Relaxed point defects in Re2RhPt8 (C2/m)

Each is one defect in a periodic cell, named by the atoms that it adds and removes. Nearby atoms may have rearranged, and its site needn't be the most stable one. Unless it was free, the lattice is the bulk crystal's, which may come from another functional.

One interstitial C atom (CPt40Re10Rh5), relaxed in r2SCAN with the lattice free:
56
Lattice="-7.0864 -5.825 -0.0073 1.5911 -7.7659 -6.0435 5.4979 -5.8289 6.058" pbc="T T T"
Pt -3.768 -11.645 -4.837
Pt 0.452 -9.703 -4.433
Re -2.257 -13.594 -3.761
Re -2.25 -9.705 -3.754
Pt 2.184 -11.648 -3.269
Pt -4.881 -9.691 -3.228
Pt 2.199 -7.782 -3.227
Pt -0.586 -11.655 -2.778
Pt -0.59 -7.772 -2.753
Re -3.217 -11.648 -2.268
Re 3.855 -9.708 -2.286
Re -3.217 -7.763 -2.285
Pt 1.146 -13.6 -1.614
Pt 1.143 -9.72 -1.588
Pt -5.943 -7.759 -1.604
Pt 1.152 -5.819 -1.578
Pt -1.657 -13.606 -1.194
Pt 5.366 -11.658 -1.21
Pt -1.645 -9.713 -1.186
Pt -1.642 -5.815 -1.189
Pt 2.764 -15.525 -0.508
Pt 2.716 -11.665 -0.481
Pt -4.349 -9.704 -0.479
Pt 2.73 -7.767 -0.482
Pt -4.312 -5.836 -0.507
C 0.005 -17.478 0.002
Rh 0.004 -15.505 -0.002
Rh 0.001 -11.671 -0.003
Rh 0.004 -7.768 -0.002
Rh 0.006 -3.866 0
Rh 0.003 -0.032 -0.001
Pt 4.332 -13.607 0.52
Pt -2.73 -11.658 0.469
Pt 4.32 -9.701 0.504
Pt -2.723 -7.77 0.479
Pt -2.709 -3.872 0.478
Pt 1.665 -13.609 1.199
Pt 1.649 -9.722 1.185
Pt -5.422 -7.756 1.184
Pt 1.652 -5.824 1.183
Pt -1.136 -13.603 1.594
Pt -1.145 -9.718 1.575
Pt -1.136 -5.817 1.585
Pt 5.923 -11.649 1.714
Re 3.221 -11.653 2.297
Re -3.862 -9.714 2.257
Re 3.224 -7.774 2.282
Pt 0.597 -7.765 2.75
Pt 0.6 -11.674 2.765
Pt -2.198 -11.67 3.218
Pt -2.192 -7.755 3.224
Pt 4.905 -9.691 3.29
Re 2.284 -9.713 3.758
Re 2.257 -5.832 3.751
Pt -0.417 -9.717 4.341
Pt 3.84 -7.757 4.856

One Pt vacancy (Pt47Re12Rh6), relaxed in r2SCAN:
65
Lattice="5.4624 -5.8246 6.0248 5.4624 5.8246 6.0248 -14.0963 0 -0.0085" pbc="T T T"
Pt -2.716 0 0.488
Pt -5.402 0 1.166
Pt -8.189 0 1.587
Re -3.833 -1.956 2.266
Re -10.89 0 2.274
Re -3.833 1.956 2.266
Pt -6.459 -1.945 2.742
Pt -6.459 1.945 2.742
Pt 0.604 0 2.824
Pt -9.225 -1.93 3.267
Pt -2.164 0 3.272
Pt -9.225 1.93 3.267
Re -4.799 0 3.736
Re 2.235 -1.933 3.758
Re 2.235 1.933 3.758
Pt -7.496 -3.883 4.41
Pt -7.491 0 4.417
Pt -7.496 3.883 4.41
Pt -0.404 -1.888 4.461
Pt -0.404 1.888 4.461
Pt -3.216 -1.941 4.837
Pt -3.216 1.941 4.837
Pt 3.814 -3.873 4.859
Pt 3.752 0 4.85
Pt 3.814 3.873 4.859
Pt 1.13 -3.862 5.542
Pt -5.92 -1.944 5.527
Pt -5.92 1.944 5.527
Pt 1.13 3.862 5.542
Rh -1.578 -3.865 6.016
Rh 5.443 -1.934 6.024
Rh -1.564 0 6.008
Rh 5.443 1.934 6.024
Rh -1.578 3.865 6.016
Pt -4.304 -3.877 6.512
Pt 2.698 -1.865 6.471
Pt -4.314 0 6.511
Pt 2.698 1.865 6.471
Pt -4.304 3.877 6.512
Pt -7.007 -3.891 7.195
Pt 0.088 -1.875 7.158
Pt -6.992 0 7.201
Pt 0.088 1.875 7.158
Pt -7.007 3.891 7.195
Pt 4.329 -3.89 7.632
Pt -2.72 -1.937 7.615
Pt 4.317 0 7.605
Pt -2.72 1.937 7.615
Pt 4.329 3.89 7.632
Re -5.439 -1.959 8.311
Re 1.65 0 8.322
Re -5.439 1.959 8.311
Pt 6.037 -1.95 8.793
Pt -0.988 0 8.764
Pt 6.037 1.95 8.793
Pt 3.288 -1.942 9.267
Pt -3.77 0 9.28
Pt 3.288 1.942 9.267
Re 0.657 -1.949 9.754
Re 7.707 0 9.777
Re 0.657 1.949 9.754
Pt 5.013 0 10.452
Pt 2.23 0 10.865
Pt -0.458 0 11.559
Rh -3.175 0 12.035

One interstitial H atom (HPt32Re8Rh4), relaxed in r2SCAN with the lattice free:
45
Lattice="-5.4795 -1.943 -6.0421 7.0644 -5.8197 0.0065 -1.5881 -7.7603 6.0317" pbc="T T T"
Pt -3.827 -3.885 -4.851
Pt 0.429 -5.823 -4.398
Re -2.262 -5.829 -3.754
Pt -4.887 -5.821 -3.273
Pt 2.182 -7.772 -3.249
Pt -0.588 -7.774 -2.768
Pt -0.587 -3.886 -2.764
Re -3.214 -7.767 -2.287
Re 3.848 -5.828 -2.271
Re -3.215 -3.888 -2.284
Pt 1.142 -9.708 -1.592
Pt -5.902 -7.763 -1.639
Pt 1.146 -5.826 -1.587
Pt -1.645 -9.711 -1.191
Pt -1.642 -5.828 -1.186
Pt -1.645 -1.945 -1.187
Pt -4.328 -9.713 -0.501
Pt 2.727 -7.768 -0.484
Pt -4.328 -5.821 -0.497
Pt 2.723 -3.883 -0.477
H -0.054 -13.744 0.038
Rh 0.002 -11.636 -0.004
Rh 0.003 -7.769 0
Rh 0.002 -3.882 0
Rh 0.005 -0.021 -0.001
Pt -2.731 -11.642 0.488
Pt 4.342 -9.702 0.49
Pt -2.717 -7.769 0.476
Pt 4.33 -5.83 0.498
Pt 1.682 -13.583 1.201
Pt 1.649 -9.707 1.185
Pt 1.646 -5.823 1.186
Pt -1.139 -9.712 1.592
Pt 5.926 -7.763 1.6
Pt -1.142 -5.825 1.587
Re 3.221 -11.645 2.276
Re -3.843 -9.71 2.28
Re 3.22 -7.764 2.283
Pt 0.595 -11.639 2.782
Pt 0.592 -7.767 2.763
Pt -2.177 -7.772 3.247
Pt 4.889 -9.7 3.257
Re 2.26 -9.702 3.75
Pt -0.443 -9.701 4.437
Pt 3.802 -11.64 4.833

One interstitial B atom (BPt48Re12Rh6), relaxed in r2SCAN with the lattice free:
67
Lattice="-5.4946 -5.8273 -6.0506 5.4946 -5.8273 6.0506 -14.1648 0 -0.0218" pbc="T T T"
Pt -8.252 -5.843 -5.557
Pt -10.934 -5.823 -4.872
Pt -13.714 -5.826 -4.474
Re -9.349 -7.771 -3.776
Re -16.419 -5.837 -3.783
Re -9.368 -3.886 -3.775
Pt -11.973 -7.756 -3.305
Pt -4.887 -5.839 -3.254
Pt -11.982 -3.886 -3.278
Pt -14.765 -7.761 -2.826
Pt -7.679 -5.844 -2.775
Pt -14.755 -3.886 -2.804
Re -3.233 -7.763 -2.297
Re -10.304 -5.829 -2.303
Re -3.222 -3.886 -2.278
Pt -12.984 -9.714 -1.734
Pt -5.938 -7.774 -1.606
Pt -13.013 -5.821 -1.632
Pt -5.932 -3.886 -1.592
Pt -13.013 -1.951 -1.632
Pt -1.737 -9.714 -1.212
Pt -8.718 -7.777 -1.207
Pt -1.656 -5.83 -1.197
Pt -8.73 -3.886 -1.208
Pt -1.656 -1.943 -1.197
Pt -4.369 -9.714 -0.488
Pt -11.4 -7.757 -0.523
Pt -4.352 -5.826 -0.492
Pt -11.432 -3.886 -0.501
Pt -4.352 -1.947 -0.492
B -14.161 -9.714 -0.026
Rh -7.079 -9.714 -0.015
Rh -14.161 -7.685 -0.026
Rh -7.079 -5.832 -0.015
Rh -14.161 -3.886 -0.026
Rh -7.079 -1.941 -0.015
Rh -14.161 -0.088 -0.026
Pt -9.789 -9.714 0.459
Pt -2.758 -7.757 0.494
Pt -9.806 -5.826 0.462
Pt -2.726 -3.886 0.472
Pt -9.806 -1.947 0.462
Pt -12.421 -9.714 1.182
Pt -5.44 -7.777 1.178
Pt -12.502 -5.83 1.168
Pt -5.428 -3.886 1.178
Pt -12.502 -1.943 1.168
Pt -8.219 -7.774 1.577
Pt -1.145 -5.821 1.602
Pt -8.226 -3.886 1.563
Pt -1.145 -1.951 1.602
Pt -1.174 -9.714 1.704
Re -10.936 -3.886 2.248
Re -10.925 -7.763 2.268
Re -3.854 -5.829 2.274
Pt -6.478 -5.844 2.745
Pt 0.607 -7.761 2.797
Pt 0.597 -3.886 2.774
Pt -9.271 -5.839 3.224
Pt -2.176 -3.886 3.248
Pt -2.185 -7.756 3.276
Re -4.809 -7.771 3.747
Re -4.79 -3.886 3.746
Re 2.262 -5.837 3.753
Pt -0.444 -5.826 4.444
Pt -3.224 -5.823 4.843
Pt -5.905 -5.843 5.528

One interstitial O atom (OPt48Re12Rh6), relaxed in r2SCAN with the lattice free:
67
Lattice="-5.4903 -5.8616 -6.0395 5.4833 -5.8543 6.0388 -14.1567 -0.0084 -0.0107" pbc="T T T"
Pt -8.212 -5.852 -5.554
Pt -10.921 -5.873 -4.865
Pt -13.714 -5.847 -4.437
Re -16.409 -6.119 -4.052
Re -9.349 -7.819 -3.754
Re -9.33 -3.924 -3.768
Pt -11.979 -7.819 -3.278
Pt -4.861 -5.862 -3.252
Pt -11.911 -3.897 -3.279
Pt -14.755 -7.837 -2.811
Pt -7.665 -5.881 -2.792
Pt -14.515 -3.72 -2.78
O -16.167 -4.901 -2.558
Re -3.236 -7.856 -2.301
Re -10.292 -5.878 -2.3
Re -3.48 -3.677 -2.145
Pt -13.012 -9.764 -1.609
Pt -5.925 -7.809 -1.609
Pt -12.998 -5.879 -1.619
Pt -5.991 -3.893 -1.606
Pt -12.971 -1.916 -1.622
Pt -1.645 -9.769 -1.189
Pt -8.723 -7.822 -1.194
Pt -8.735 -3.92 -1.206
Pt -1.666 -1.937 -1.194
Pt -1.54 -6.067 -0.972
Pt -4.364 -9.781 -0.491
Pt -11.42 -7.84 -0.486
Pt -4.317 -5.864 -0.501
Pt -11.43 -3.926 -0.522
Pt -4.381 -1.926 -0.466
Rh -7.081 -9.759 0.001
Rh -7.077 -5.848 -0.035
Rh -14.162 -3.917 -0.041
Rh -7.096 -1.949 -0.005
Rh -14.153 -0.009 -0.01
Rh 0.037 -7.876 0.05
Pt -9.803 -1.981 0.426
Pt -9.806 -9.774 0.503
Pt -2.754 -7.892 0.536
Pt -9.812 -5.86 0.453
Pt -2.721 -3.916 0.458
Pt -12.565 -2.025 1.149
Pt -12.469 -9.791 1.222
Pt -5.426 -7.797 1.16
Pt -12.501 -5.849 1.151
Pt -5.429 -3.91 1.169
Pt -8.193 -7.742 1.533
Pt -1.114 -9.793 1.607
Pt -8.222 -3.917 1.567
Pt -1.154 -1.966 1.58
Pt -1.132 -5.866 1.661
Re -10.941 -7.776 2.261
Re -3.849 -5.845 2.269
Re -10.938 -3.935 2.267
Pt 0.564 -7.757 2.756
Pt -6.476 -5.838 2.752
Pt 0.581 -3.923 2.782
Pt -9.259 -5.851 3.249
Pt -2.2 -7.812 3.268
Pt -2.187 -3.897 3.253
Re -4.805 -7.804 3.717
Re 2.265 -5.832 3.743
Re -4.811 -3.9 3.733
Pt -0.474 -5.838 4.453
Pt -3.242 -5.84 4.842
Pt -5.949 -5.871 5.498

One interstitial F atom (FPt48Re12Rh6), relaxed in r2SCAN with the lattice free:
67
Lattice="-5.5117 -5.8431 -6.0572 5.4865 -5.843 6.0799 -14.1788 -0.0304 -0.0195" pbc="T T T"
Pt -8.176 -5.841 -5.628
Pt -10.7 -5.992 -4.902
F -12.484 -4.804 -4.829
Pt -14.062 -6.051 -4.375
Re -9.362 -7.836 -3.78
Re -9.381 -3.883 -3.77
Re -16.548 -5.899 -3.748
Pt -12.027 -7.77 -3.313
Pt -4.962 -5.794 -3.291
Pt -11.961 -3.722 -3.028
Pt -7.732 -5.822 -2.818
Pt -14.785 -3.928 -2.798
Pt -14.848 -7.905 -2.719
Re -3.291 -7.789 -2.268
Re -10.372 -5.82 -2.302
Re -3.247 -3.89 -2.309
Pt -5.953 -7.699 -1.696
Pt -13.048 -9.748 -1.602
Pt -13.066 -5.851 -1.63
Pt -5.977 -3.897 -1.604
Pt -13.073 -1.888 -1.521
Pt -1.705 -9.741 -1.156
Pt -8.813 -7.727 -1.247
Pt -1.688 -5.85 -1.18
Pt -8.766 -3.913 -1.194
Pt -1.654 -1.958 -1.208
Pt -4.334 -2.008 -0.552
Pt -4.427 -9.728 -0.462
Pt -11.479 -7.786 -0.51
Pt -4.393 -5.845 -0.468
Pt -11.489 -3.954 -0.414
Rh -7.151 -9.484 -0.316
Rh -0.03 -11.643 0.032
Rh -0.033 -7.791 0.022
Rh -7.114 -5.848 0.003
Rh -0.033 -3.905 0.015
Rh -7.123 -1.951 0.004
Pt -9.898 -2.032 0.44
Pt -9.838 -9.726 0.464
Pt -2.786 -7.793 0.511
Pt -9.844 -5.865 0.507
Pt -2.753 -3.911 0.476
Pt -12.538 -9.755 1.183
Pt -5.488 -7.796 1.226
Pt -12.567 -5.891 1.196
Pt -5.464 -3.902 1.185
Pt -12.573 -1.976 1.203
Pt -1.188 -9.708 1.635
Pt -8.257 -7.786 1.611
Pt -1.171 -5.861 1.604
Pt -8.261 -3.913 1.606
Pt -1.164 -1.939 1.58
Re -10.966 -7.826 2.288
Re -3.881 -5.848 2.303
Re -10.995 -3.944 2.299
Pt 0.567 -7.798 2.789
Pt -6.515 -5.843 2.806
Pt 0.565 -3.906 2.803
Pt -2.211 -3.898 3.188
Pt -2.208 -7.776 3.318
Pt -9.298 -5.855 3.287
Re -4.808 -7.743 3.809
Re 2.242 -5.853 3.78
Re -4.841 -3.885 3.763
Pt -0.446 -5.845 4.481
Pt -3.246 -5.813 4.882
Pt -5.948 -5.846 5.602

One interstitial N atom (NPt48Re12Rh6), relaxed in r2SCAN with the lattice free:
67
Lattice="-5.4832 -5.8023 -6.0602 5.4833 -5.8024 6.0602 -14.1765 0 0.0154" pbc="T T T"
Pt -8.208 -5.805 -5.585
Pt -10.906 -5.8 -4.873
Pt -13.678 -5.782 -4.471
Re -9.338 -7.731 -3.767
Re -16.372 -5.86 -3.849
Re -9.34 -3.869 -3.761
N -16.592 -3.869 -3.54
Pt -11.971 -7.733 -3.28
Pt -4.883 -5.792 -3.267
Pt -11.948 -3.869 -3.26
Pt -14.754 -7.722 -2.795
Pt -7.672 -5.803 -2.795
Pt -14.606 -3.869 -2.702
Re -3.207 -7.731 -2.312
Re -10.296 -5.803 -2.298
Re -3.456 -3.869 -1.945
Pt -13.047 -9.672 -1.659
Pt -5.917 -7.738 -1.609
Pt -13.007 -5.812 -1.587
Pt -6.012 -3.869 -1.6
Pt -13.007 -1.927 -1.587
Pt -1.642 -9.672 -1.212
Pt -8.7 -7.72 -1.215
Pt -1.656 -5.797 -1.21
Pt -8.755 -3.869 -1.165
Pt -1.656 -1.942 -1.21
Pt -4.326 -9.672 -0.508
Pt -11.434 -7.76 -0.519
Pt -4.366 -5.813 -0.459
Pt -11.429 -3.869 -0.467
Pt -4.366 -1.926 -0.459
Rh -7.02 -9.672 -0.02
Rh -14.189 -7.733 -0.012
Rh -7.1 -5.813 0.003
Rh -14.143 -3.869 0.042
Rh -7.1 -1.926 0.003
Pt -9.706 -9.672 0.333
Pt -2.725 -7.736 0.475
Pt -9.828 -5.839 0.503
Pt -2.709 -3.869 0.534
Pt -9.828 -1.9 0.503
Pt -12.64 -9.672 1.092
Pt -5.423 -7.741 1.187
Pt -12.522 -5.823 1.195
Pt -5.452 -3.869 1.193
Pt -12.522 -1.915 1.195
Pt -1.177 -9.672 1.596
Pt -8.195 -7.759 1.589
Pt -1.127 -5.817 1.596
Pt -8.237 -3.869 1.593
Pt -1.127 -1.921 1.596
Re -10.889 -7.681 2.211
Re -3.855 -5.81 2.293
Re -10.954 -3.869 2.302
Pt 0.6 -7.749 2.793
Pt -6.487 -5.808 2.78
Pt 0.599 -3.869 2.776
Pt -2.189 -7.738 3.265
Pt -9.27 -5.819 3.265
Pt -2.173 -3.869 3.259
Re 2.276 -5.81 3.748
Re -4.809 -3.869 3.743
Re -4.813 -7.738 3.762
Pt -0.434 -5.803 4.451
Pt -3.217 -5.821 4.845
Pt -5.951 -5.781 5.541
Rh -8.706 -5.808 6.049
